Relaxed structures: P-3m1 ZrS2(0001) on P21/c As2S3(010)

12 cells of ZrS2(0001) on 3 of As2S3(010), with [1-210] along [101]; the film is strained by +4.0% and +0.2% in the plane and −1.0% along its normal. The learned potential PET-MAD placed the film on the substrate, for up to three pairs of terminations. DFT then relaxed up to 6 Å on each side of the interface, with the rest of the substrate held and the rest of the film rigid, and the same atoms of each slab alone.

The interface (48 As, 168 S and 48 Zr atoms), relaxed in r2SCAN+rVV10:
264
Lattice="-0.0884 11.4716 0 -12.7733 0 0 0 0 53.76" pbc="T T F"
S -12.666 9.723 6.765
S -8.408 9.723 6.765
S -4.15 9.723 6.765
S -12.615 4.653 6.86
S -8.357 4.653 6.86
S -4.099 4.653 6.86
As -11.175 11.314 7.441
As -6.918 11.314 7.441
As -2.66 11.314 7.441
As -11.111 3.079 7.542
As -6.853 3.079 7.542
As -2.595 3.079 7.542
S -10.304 7.175 7.765
S -6.046 7.175 7.765
S -1.788 7.175 7.765
S -12.395 1.438 8.487
S -8.138 1.438 8.487
S -3.88 1.438 8.487
As -9.024 8.818 8.743
As -4.766 8.818 8.743
As -0.508 8.818 8.743
As -9.003 5.612 8.802
As -4.746 5.612 8.802
As -0.488 5.612 8.802
S -10.543 10.385 9.39
S -6.286 10.385 9.39
S -2.028 10.385 9.39
S -10.49 4.006 9.515
S -6.232 4.006 9.515
S -1.974 4.006 9.515
S -10.749 7.484 11.572
S -6.491 7.484 11.572
S -2.233 7.484 11.572
S -10.694 1.14 11.752
S -6.436 1.14 11.752
S -2.178 1.14 11.752
As -12.223 5.888 12.303
As -7.965 5.888 12.303
As -3.707 5.888 12.303
As -12.203 2.692 12.426
As -7.945 2.692 12.426
As -3.688 2.692 12.426
S -8.847 10.07 12.57
S -4.589 10.07 12.57
S -0.331 10.07 12.57
S -10.932 4.334 13.405
S -6.674 4.334 13.405
S -2.416 4.334 13.405
As -10.119 8.428 13.549
As -5.861 8.428 13.549
As -1.603 8.428 13.549
As -10.05 0.152 13.673
As -5.792 0.152 13.673
As -1.534 0.152 13.673
S -8.609 6.875 14.223
S -4.351 6.875 14.223
S -0.093 6.875 14.223
S -8.576 1.748 14.403
S -4.318 1.748 14.403
S -0.06 1.748 14.403
S -12.802 9.724 16.377
S -8.544 9.724 16.377
S -4.286 9.724 16.377
S -12.768 4.596 16.557
S -8.511 4.596 16.557
S -4.253 4.596 16.557
As -11.328 11.32 17.107
As -7.07 11.32 17.107
As -2.812 11.32 17.107
As -11.259 3.043 17.231
As -7.001 3.043 17.231
As -2.743 3.043 17.231
S -10.446 7.137 17.375
S -6.188 7.137 17.375
S -1.93 7.137 17.375
S -12.53 1.402 18.21
S -8.273 1.402 18.21
S -4.015 1.402 18.21
As -9.174 8.779 18.354
As -4.916 8.779 18.354
As -0.658 8.779 18.354
As -9.154 5.584 18.477
As -4.897 5.584 18.477
As -0.639 5.584 18.477
S -10.684 10.332 19.028
S -6.426 10.332 19.028
S -2.168 10.332 19.028
S -10.628 3.988 19.208
S -6.371 3.988 19.208
S -2.113 3.988 19.208
S -2.481 7.531 21.195
S -2.426 1.062 21.307
S -6.769 7.545 21.326
S -6.72 1.049 21.439
S -10.965 7.543 21.397
S -10.91 1.05 21.508
As -3.919 2.655 21.901
As -3.932 5.893 21.867
As -12.436 2.655 22.003
As -8.183 2.676 22.022
As -12.454 5.898 21.969
As -8.194 5.878 21.975
S -0.537 10.051 22.321
S -4.85 10.053 22.379
S -9.07 10.051 22.554
S -2.638 4.304 22.881
S -11.214 4.307 23.05
S -6.872 4.308 22.987
As -1.884 8.422 23.202
As -1.824 0.168 23.294
As -6.082 8.374 23.328
As -6.019 0.22 23.422
As -10.343 8.357 23.428
As -10.282 0.234 23.522
S -4.5 1.836 23.933
S -4.546 6.771 23.858
S -0.457 6.796 23.895
S -0.414 1.808 23.968
S -8.829 6.733 23.97
S -8.783 1.868 24.055
S -2.424 0.442 26.868
S -5.686 2.346 26.927
S -12.003 2.352 26.945
S -8.87 4.256 26.939
S -2.459 4.255 26.866
S -12.037 6.162 26.927
S -5.713 6.167 26.911
S -8.902 8.098 26.938
S -2.485 8.08 26.854
S -12.08 9.999 26.892
S -5.725 9.998 26.874
S -8.841 0.425 26.951
Zr -6.684 0.433 28.328
Zr -0.293 0.433 28.309
Zr -3.506 2.35 28.275
Zr -6.725 4.257 28.325
Zr -0.327 4.256 28.301
Zr -9.92 6.161 28.347
Zr -3.534 6.16 28.261
Zr -6.74 8.077 28.311
Zr -0.35 8.078 28.293
Zr -3.558 9.991 28.254
Zr -9.892 2.352 28.366
Zr -9.954 9.991 28.353
S -10.946 0.422 29.746
S -4.515 0.417 29.685
S -7.738 2.337 29.747
S -1.377 2.34 29.7
S -10.97 4.26 29.75
S -4.55 4.258 29.69
S -7.769 6.176 29.737
S -1.407 6.172 29.691
S -11.007 8.079 29.736
S -4.576 8.084 29.677
S -7.792 9.983 29.732
S -1.431 9.984 29.689
S -8.761 0.423 32.697
S -2.374 0.423 32.697
S -11.969 2.335 32.697
S -5.582 2.335 32.697
S -8.79 4.247 32.697
S -2.404 4.247 32.697
S -11.998 6.159 32.697
S -5.612 6.159 32.697
S -8.82 8.071 32.697
S -2.433 8.071 32.697
S -12.028 9.983 32.697
S -5.641 9.983 32.697
Zr -6.623 0.42 34.105
Zr -0.236 0.42 34.105
Zr -9.831 2.332 34.105
Zr -3.444 2.332 34.105
Zr -6.652 4.244 34.105
Zr -0.265 4.244 34.105
Zr -9.86 6.155 34.105
Zr -3.473 6.155 34.105
Zr -6.682 8.067 34.105
Zr -0.295 8.067 34.105
Zr -9.89 9.979 34.105
Zr -3.503 9.979 34.105
S -10.864 0.417 35.511
S -4.478 0.417 35.511
S -7.686 2.329 35.511
S -1.299 2.329 35.511
S -10.894 4.241 35.511
S -4.507 4.241 35.511
S -7.715 6.153 35.511
S -1.328 6.153 35.511
S -10.923 8.065 35.511
S -4.536 8.065 35.511
S -7.745 9.977 35.511
S -1.358 9.977 35.511
S -8.761 0.423 38.493
S -2.374 0.423 38.493
S -11.969 2.335 38.493
S -5.582 2.335 38.493
S -8.79 4.247 38.493
S -2.404 4.247 38.493
S -11.998 6.159 38.493
S -5.612 6.159 38.493
S -8.82 8.071 38.493
S -2.433 8.071 38.493
S -12.028 9.983 38.493
S -5.641 9.983 38.493
Zr -6.623 0.42 39.901
Zr -0.236 0.42 39.901
Zr -9.831 2.332 39.901
Zr -3.444 2.332 39.901
Zr -6.652 4.244 39.901
Zr -0.265 4.244 39.901
Zr -9.86 6.155 39.901
Zr -3.473 6.155 39.901
Zr -6.682 8.067 39.901
Zr -0.295 8.067 39.901
Zr -9.89 9.979 39.901
Zr -3.503 9.979 39.901
S -10.864 0.417 41.308
S -4.478 0.417 41.308
S -7.686 2.329 41.308
S -1.299 2.329 41.308
S -10.894 4.241 41.308
S -4.507 4.241 41.308
S -7.715 6.153 41.308
S -1.328 6.153 41.308
S -10.923 8.065 41.308
S -4.536 8.065 41.308
S -7.745 9.977 41.308
S -1.358 9.977 41.308
S -8.719 0.417 44.234
S -2.332 0.417 44.234
S -11.927 2.329 44.234
S -5.54 2.329 44.234
S -8.748 4.241 44.234
S -2.361 4.241 44.234
S -11.956 6.153 44.234
S -5.57 6.153 44.234
S -8.778 8.065 44.234
S -2.391 8.065 44.234
S -11.986 9.977 44.234
S -5.599 9.977 44.234
Zr -6.576 0.42 45.639
Zr -0.189 0.42 45.639
Zr -9.784 2.332 45.639
Zr -3.397 2.332 45.639
Zr -6.605 4.244 45.639
Zr -0.218 4.244 45.639
Zr -9.813 6.156 45.639
Zr -3.426 6.156 45.639
Zr -6.635 8.068 45.639
Zr -0.248 8.068 45.639
Zr -9.843 9.98 45.639
Zr -3.456 9.98 45.639
S -10.818 0.408 47.042
S -4.431 0.408 47.042
S -7.639 2.32 47.042
S -1.253 2.32 47.042
S -10.847 4.232 47.042
S -4.461 4.232 47.042
S -7.669 6.144 47.042
S -1.282 6.144 47.042
S -10.877 8.056 47.042
S -4.49 8.056 47.042
S -7.698 9.968 47.042
S -1.312 9.968 47.042

The strained slab of P-3m1 ZrS2(0001) alone (96 S and 48 Zr atoms), relaxed in r2SCAN+rVV10:
144
Lattice="-0.0884 11.4716 0 -12.7733 0 0 0 0 33.6" pbc="T T F"
S -8.845 0.43 6.759
S -2.459 0.43 6.759
S -12.053 2.342 6.759
S -5.667 2.342 6.759
S -8.875 4.254 6.759
S -2.488 4.254 6.759
S -12.083 6.166 6.759
S -5.696 6.166 6.759
S -8.904 8.078 6.759
S -2.518 8.078 6.759
S -12.112 9.99 6.759
S -5.726 9.99 6.759
Zr -6.698 0.423 8.163
Zr -0.311 0.423 8.163
Zr -9.906 2.335 8.163
Zr -3.519 2.335 8.163
Zr -6.727 4.247 8.163
Zr -0.341 4.247 8.163
Zr -9.935 6.159 8.163
Zr -3.549 6.159 8.163
Zr -6.757 8.071 8.163
Zr -0.37 8.071 8.163
Zr -9.965 9.983 8.163
Zr -3.578 9.983 8.163
S -10.943 0.424 9.566
S -4.556 0.424 9.566
S -7.764 2.336 9.566
S -1.377 2.336 9.566
S -10.972 4.248 9.566
S -4.585 4.248 9.566
S -7.793 6.16 9.566
S -1.407 6.16 9.566
S -11.001 8.072 9.566
S -4.615 8.072 9.566
S -7.823 9.984 9.566
S -1.436 9.984 9.566
S -8.786 0.422 12.495
S -2.4 0.422 12.495
S -11.994 2.334 12.495
S -5.608 2.334 12.495
S -8.816 4.245 12.495
S -2.429 4.245 12.495
S -12.024 6.157 12.495
S -5.637 6.157 12.495
S -8.845 8.069 12.495
S -2.458 8.069 12.495
S -12.053 9.981 12.495
S -5.667 9.981 12.495
Zr -6.648 0.418 13.903
Zr -0.261 0.418 13.903
Zr -9.856 2.33 13.903
Zr -3.469 2.33 13.903
Zr -6.677 4.242 13.903
Zr -0.291 4.242 13.903
Zr -9.885 6.154 13.903
Zr -3.499 6.154 13.903
Zr -6.707 8.066 13.903
Zr -0.32 8.066 13.903
Zr -9.915 9.978 13.903
Zr -3.528 9.978 13.903
S -10.889 0.415 15.309
S -4.503 0.415 15.309
S -7.711 2.327 15.309
S -1.324 2.327 15.309
S -10.919 4.239 15.309
S -4.532 4.239 15.309
S -7.74 6.151 15.309
S -1.354 6.151 15.309
S -10.948 8.063 15.309
S -4.562 8.063 15.309
S -7.77 9.975 15.309
S -1.383 9.975 15.309
S -8.786 0.422 18.292
S -2.4 0.422 18.292
S -11.994 2.334 18.292
S -5.608 2.334 18.292
S -8.816 4.245 18.292
S -2.429 4.245 18.292
S -12.024 6.157 18.292
S -5.637 6.157 18.292
S -8.845 8.069 18.292
S -2.458 8.069 18.292
S -12.053 9.981 18.292
S -5.667 9.981 18.292
Zr -6.648 0.418 19.7
Zr -0.261 0.418 19.7
Zr -9.856 2.33 19.7
Zr -3.469 2.33 19.7
Zr -6.677 4.242 19.7
Zr -0.291 4.242 19.7
Zr -9.885 6.154 19.7
Zr -3.499 6.154 19.7
Zr -6.707 8.066 19.7
Zr -0.32 8.066 19.7
Zr -9.915 9.978 19.7
Zr -3.528 9.978 19.7
S -10.889 0.415 21.106
S -4.503 0.415 21.106
S -7.711 2.327 21.106
S -1.324 2.327 21.106
S -10.919 4.239 21.106
S -4.532 4.239 21.106
S -7.74 6.151 21.106
S -1.354 6.151 21.106
S -10.948 8.063 21.106
S -4.562 8.063 21.106
S -7.77 9.975 21.106
S -1.383 9.975 21.106
S -8.744 0.415 24.032
S -2.357 0.415 24.032
S -11.952 2.327 24.032
S -5.565 2.327 24.032
S -8.773 4.239 24.032
S -2.387 4.239 24.032
S -11.981 6.151 24.032
S -5.595 6.151 24.032
S -8.803 8.063 24.032
S -2.416 8.063 24.032
S -12.011 9.975 24.032
S -5.624 9.975 24.032
Zr -6.601 0.418 25.437
Zr -0.214 0.418 25.437
Zr -9.809 2.33 25.437
Zr -3.422 2.33 25.437
Zr -6.63 4.242 25.437
Zr -0.244 4.242 25.437
Zr -9.838 6.154 25.437
Zr -3.452 6.154 25.437
Zr -6.66 8.066 25.437
Zr -0.273 8.066 25.437
Zr -9.868 9.978 25.437
Zr -3.481 9.978 25.437
S -10.843 0.406 26.841
S -4.457 0.406 26.841
S -7.665 2.318 26.841
S -1.278 2.318 26.841
S -10.873 4.23 26.841
S -4.486 4.23 26.841
S -7.694 6.142 26.841
S -1.307 6.142 26.841
S -10.902 8.054 26.841
S -4.515 8.054 26.841
S -7.723 9.966 26.841
S -1.337 9.966 26.841
